Relaxed surfaces of Bi2S3Se (Cmc21)

Miller indices refer to the conventional cell with roughly a = 4.0 Å, b = 16.1 Å, c = 9.1 Å. A slab's termination, or an adsorbate's site, needn't be the most stable one. Unless it was free, the lattice is the bulk crystal's, which may come from another functional.

A (001) slab (8 Bi, 12 S and 4 Se atoms), relaxed in r2SCAN+rVV10 with the first 12 atoms held:
24
Lattice="4.0532 0 0 2.0266 8.0641 0 0 0 31.1659" pbc="T T F"
S 2.027 5.372 11.856
Bi 4.053 7.271 12.305
S 4.053 2.846 12.842
Se 4.053 0.816 13.74
Bi 2.027 4.328 14.257
S 4.053 6.218 14.684
S 4.053 2.692 16.482
Bi 2.027 0.793 16.931
S 2.027 5.218 17.468
Se 2.027 7.249 18.366
Bi 4.053 3.736 18.883
S 2.027 1.846 19.31
S 4.071 2.737 7.125
Bi 2.046 0.97 7.815
S 2.033 5.494 8.082
Se 2.052 7.385 9.277
Bi 4.067 3.971 9.415
S 2.04 2.09 10.079
S 2.007 5.54 21.127
Bi 4.031 7.461 21.758
S 4.048 2.876 22.079
Se 4.027 0.959 23.218
Bi 2.011 4.4 23.389
S 4.038 6.219 24.037

A (130) slab (16 Bi, 24 S and 8 Se atoms), relaxed in r2SCAN+rVV10 with the first 20 atoms held:
48
Lattice="9.2519 0 0 0 10.0992 0 0 0 26.4239" pbc="T T F"
Bi 3.315 7.863 10.963
Bi 1.364 4.293 11.116
S 6.526 7.153 11.499
S 5.54 0.291 11.596
S 0.914 7.03 11.591
S 1.9 0.167 11.689
Bi 5.99 3.027 12.071
Bi 7.941 9.556 12.225
S 8.368 2.186 12.705
Se 7.425 5.531 12.721
Se 2.799 4.229 13.703
S 3.742 7.574 13.719
Bi 3.315 0.204 14.199
Bi 1.364 6.733 14.353
S 6.526 9.593 14.735
S 5.54 2.731 14.832
S 0.914 9.47 14.828
S 1.9 2.608 14.925
Bi 5.99 5.467 15.307
Bi 7.941 1.897 15.461
S 3.839 2.712 7.284
Se 3.048 9.538 7.426
Bi 1.608 1.735 7.981
Bi 3.555 5.256 7.991
S 5.735 7.971 8.207
S 6.562 4.784 8.319
S 1.06 4.632 8.466
S 2.027 7.87 8.473
Bi 5.955 0.385 8.932
Bi 7.871 6.988 9.18
Se 7.42 3.136 9.529
S 8.41 9.869 9.558
Se 2.797 1.775 10.476
S 3.827 5.106 10.614
S 8.453 4.655 15.81
Se 7.423 7.986 15.948
Se 2.794 6.624 16.895
S 3.785 9.99 16.866
Bi 3.245 2.773 17.244
Bi 1.329 9.375 17.492
S 6.653 1.89 17.95
S 5.686 5.128 17.958
S 1.936 4.977 18.105
S 1.109 1.79 18.217
Bi 8.181 4.504 18.433
Bi 6.234 8.026 18.443
Se 7.674 0.222 18.998
S 8.465 7.048 19.14

A (132) slab (16 Bi, 24 S and 8 Se atoms), relaxed in r2SCAN+rVV10 with the first 17 atoms held:
48
Lattice="10.0992 0 0 4.8802 11.2914 0 0 0 25.0808" pbc="T T F"
Bi 7.072 1.851 10.664
S 12.372 8.156 10.659
S 7.405 10.356 10.726
Bi 4.676 9.731 10.875
Bi 10.642 3.362 11.909
Se 4.568 2.654 12.019
S 7.913 3.437 12.547
Bi 5.806 6.189 12.534
S 3.07 5.548 12.665
S 12.249 11.191 12.669
Se 8.31 7.737 12.824
S 0.506 0.764 13.155
S 9.932 6.3 13.31
Bi 9.512 11.287 13.316
S 4.965 8.501 13.378
Bi 12.335 7.876 13.527
Bi 8.202 1.507 14.561
S 2.002 3.468 7.247
S 8.026 9.057 7.349
Se 8.279 0.291 7.604
Bi 10.856 10.021 7.554
S 5.433 4.26 7.747
S 4.865 0.894 8.043
S 4.496 9.941 8.073
Bi 9.647 3.63 8.183
Bi 2.348 0.039 8.255
Bi 3.238 4.77 9.031
Se 6.862 4.489 9.429
Bi 8.13 7.942 9.809
S 10.35 5.309 9.942
S 9.858 1.762 10.003
S 5.487 7.423 10.011
Se 10.732 9.584 10.269
S 2.979 2.521 10.485
Se 2.143 0.851 14.643
Bi 3.262 4.545 15.131
S 5.421 1.567 15.272
S 9.784 9.294 15.26
S 10.817 3.665 15.407
Se 5.997 5.981 15.469
S 13.12 10.333 15.786
Bi 9.712 5.871 15.895
S 7.495 4.405 15.955
S 12.582 6.77 16.019
Bi 6.722 9.79 16.131
Bi 10.46 10.906 17.063
Se 14.612 10.755 17.379
S 8.002 10.962 17.96

A (131) slab (16 Bi, 24 S and 8 Se atoms), relaxed in r2SCAN+rVV10 with the first 21 atoms held:
48
Lattice="10.0992 0 0 2.4401 9.8016 0 0 0 25.6053" pbc="T T F"
S 2.946 4.589 10.519
Bi 7.072 3.893 10.882
Se 5.87 0.342 11.369
Bi 5.806 8.575 11.508
S 2.525 1.228 11.695
Bi 10.642 5.685 11.671
S 3.07 7.994 11.808
Bi 9.895 0.666 12.008
Se 4.568 5.033 11.969
S 9.932 8.892 12.226
S 7.913 5.929 12.265
S 7.368 2.557 13.34
S 10.606 3.52 13.573
Bi 4.632 2.824 13.937
Se 5.87 9.075 14.423
Bi 3.366 7.506 14.563
Bi 8.202 4.616 14.726
S 0.085 0.159 14.75
S 10.729 6.925 14.863
Se 2.128 3.964 15.024
Bi 9.895 9.399 15.063
S 1.987 4.629 7.14
S 5.388 5.453 7.478
Bi 9.637 4.956 8.014
Se 8.25 1.522 8.407
Bi 3.205 6.385 8.537
Bi 8.36 9.776 8.633
S 4.933 2.295 8.719
S 5.501 9.035 8.806
Se 6.851 6.09 9.019
Bi 2.373 1.693 9.078
S 9.829 0.19 9.231
S 10.319 7.024 9.293
S 9.851 3.632 10.28
S 7.455 7.768 15.225
S 5.424 4.91 15.299
S 4.988 1.524 16.326
S 8.226 2.512 16.556
Bi 1.999 1.932 16.948
Bi 10.883 6.497 17.498
Se 3.541 8.03 17.454
Bi 5.576 3.706 17.642
S 10.138 8.938 17.744
Bi 7.316 8.151 17.823
Se 9.818 3.001 18.017
S 8.345 5.862 17.979
S 5.098 6.702 18.328
S 3.059 3.736 18.4
